Relaxed structures from a DFT study of Al on Hf's site next to Sn on Hf's site in HfO2 (P21/c)

They can include metastable forms, forms that only their symmetry keeps from distorting, and reference structures, such as a clean host or a free molecule. Many lattices were held, and may come from another functional. Learned potentials proposed many of the starting structures, and made any amorphous part.

A supercell with the defect (1 Al, 46 Hf, 96 O and 1 Sn atoms, charge -3), relaxed in r2SCAN:
144
Lattice="-4.2489 10.3633 -5.2169 4.2489 10.3633 5.2169 11.0918 -5.1816 -5.2374" pbc="T T T"
Al 7.841 5.226 -8.739
O 6.194 6.441 -8.013
O 6.731 3.871 -7.75
O 6.662 9.006 -7.735
O 8.483 0.899 -7.063
O 8.485 6.006 -7.074
O 3.38 6.053 -7.027
O 8.447 11.258 -6.986
Hf 5.125 4.985 -6.791
Hf 5.089 10.133 -6.762
Hf 7.329 7.514 -6.379
Hf 7.31 2.38 -6.331
Hf 2.185 7.546 -6.289
O 3.934 3.459 -6.058
O 9.029 8.622 -6.068
O 8.916 -1.62 -6.008
O 9.022 3.44 -6.019
O 3.9 8.644 -6.017
O -1.199 8.655 -6.005
O 10.517 -3.712 -5.64
O 5.747 1.253 -5.359
O 10.829 1.28 -5.359
O 5.737 6.445 -5.368
O 0.787 11.461 -5.403
O 10.852 11.672 -5.353
O 0.625 6.41 -5.326
O 10.816 6.459 -5.295
O 5.746 11.622 -5.342
O 6.237 3.934 -5.146
O 1.123 9.025 -5.073
O 6.228 9.108 -5.127
O -2.644 11.845 -4.471
O 8.049 1.708 -4.43
O 2.956 6.874 -4.416
O 8.032 6.898 -4.448
O 2.974 12.083 -4.421
O 8.059 12.117 -4.405
Hf 9.814 -2.436 -4.167
Hf 4.671 2.804 -4.159
Hf 9.816 13.236 -4.156
Hf 9.762 2.805 -4.148
Hf -0.473 7.996 -4.105
Hf 4.675 7.982 -4.144
Hf 9.753 7.987 -4.145
Sn -0.792 12.991 -4.093
Hf 4.656 13.177 -4.138
Hf 6.891 0.2 -3.7
Hf 11.961 0.238 -3.705
Hf 1.756 5.385 -3.69
Hf 6.862 5.393 -3.715
Hf 11.959 5.412 -3.711
Hf 1.79 10.578 -3.693
Hf 6.886 10.594 -3.729
Hf 11.968 10.592 -3.713
Hf 6.871 15.771 -3.697
O 8.594 -0.903 -3.412
O 3.475 4.294 -3.43
O 8.583 4.313 -3.433
O -1.658 9.473 -3.384
O 3.495 9.468 -3.412
O 8.59 9.506 -3.438
O 3.474 14.679 -3.422
O 8.585 14.675 -3.422
O 5.311 1.322 -2.763
O 10.392 1.341 -2.728
O 0.174 6.482 -2.727
O 5.299 6.5 -2.734
O 10.366 6.531 -2.726
O 5.341 11.704 -2.746
O 10.405 11.721 -2.742
O 5.305 16.879 -2.723
O 5.79 3.823 -2.562
O 5.795 -1.35 -2.493
O 0.621 3.834 -2.519
O 10.894 3.852 -2.512
O 0.682 8.958 -2.498
O 5.813 9.015 -2.513
O 10.882 9.041 -2.49
O 0.362 11.499 -2.51
O 5.787 14.222 -2.499
O 0.784 14.331 -2.334
O 2.532 0.869 -1.839
O 7.641 0.871 -1.83
O 7.609 6.043 -1.826
O 12.641 6.038 -1.833
O 2.501 6.056 -1.805
O 7.616 11.223 -1.812
O 2.662 11.331 -1.834
O 2.534 16.486 -1.826
Hf 4.241 -0.239 -1.532
Hf 4.205 4.899 -1.502
Hf -0.909 4.956 -1.516
Hf 9.33 4.965 -1.534
Hf -0.869 10.141 -1.511
Hf 4.249 10.148 -1.532
Hf 9.323 10.143 -1.527
Hf -0.89 15.345 -1.525
Hf 4.203 15.341 -1.533
Hf 1.243 2.29 -1.1
Hf 6.425 2.375 -1.082
Hf 11.551 2.39 -1.083
Hf 1.328 7.544 -1.088
Hf 6.412 7.523 -1.088
Hf 11.536 7.572 -1.085
Hf 1.33 12.738 -1.089
Hf 6.455 12.748 -1.106
Hf 1.334 17.95 -1.092
O 2.925 3.468 -0.875
O 8.198 3.437 -0.831
O 13.277 3.48 -0.814
O 8.139 8.626 -0.828
O 3.035 8.67 -0.807
O 3.059 13.85 -0.785
O 9.958 6.434 -0.117
O 4.806 6.455 -0.114
O 4.906 11.621 -0.135
O 5.485 4.001 -0.021
O 10.482 3.942 0.111
O 0.218 3.962 0.106
O 0.239 9.12 0.118
O 5.363 9.098 0.111
O 10.427 9.103 0.118
O 5.383 14.275 0.11
O 0.209 14.301 0.164
O 0.239 19.645 0.18
O 7.163 6.867 0.781
O 12.263 6.917 0.803
O 2.025 6.965 0.829
O 2.076 12.075 0.796
O 7.213 12.07 0.774
O 2.065 17.256 0.793
Hf 3.774 8.005 1.096
Hf 8.876 7.961 1.073
Hf 3.793 13.179 1.075
Hf 5.942 5.337 1.508
Hf 6.026 10.578 1.5
O 2.587 4.487 1.83
O 2.596 9.517 1.801
O 7.724 9.462 1.785
O 2.57 14.651 1.81
O 4.464 11.668 2.421
O 4.429 6.55 2.501
O 4.921 9.046 2.728
Hf 3.335 10.188 3.707
